Relaxed surfaces of ScIH2 (Pcca)

Miller indices refer to the conventional cell with roughly a = 5.7 Å, b = 7.9 Å, c = 6.8 Å. A slab's termination, or an adsorbate's site, needn't be the most stable one. Unless it was free, the lattice is the bulk crystal's, which may come from another functional.

A (010) slab (16 H, 8 I and 8 Sc atoms), relaxed in r2SCAN with the first 4 atoms held:
32
Lattice="5.7832 0 0 0 6.7479 0 0 0 27.8155" pbc="T T F"
I 0 1.687 12.287
I 2.892 5.061 12.287
I 2.892 1.687 15.528
I 0 5.061 15.528
I 2.892 1.687 7.45
I 0 5.061 7.45
H 0.509 0.803 9.332
H 5.274 2.571 9.332
H 2.383 4.177 9.332
H 3.401 5.945 9.332
Sc 4.337 0.881 9.869
Sc 1.446 2.493 9.869
Sc 4.337 4.255 9.869
Sc 1.446 5.867 9.869
H 2.383 0.803 10.406
H 3.401 2.571 10.406
H 0.509 4.177 10.406
H 5.274 5.945 10.406
H 0.509 0.803 17.41
H 5.274 2.571 17.41
H 2.383 4.177 17.41
H 3.401 5.945 17.41
Sc 4.337 0.881 17.947
Sc 1.446 2.493 17.947
Sc 4.337 4.255 17.947
Sc 1.446 5.867 17.947
H 2.383 0.803 18.484
H 3.401 2.571 18.484
H 0.509 4.177 18.484
H 5.274 5.945 18.484
I 0 1.687 20.366
I 2.892 5.061 20.366
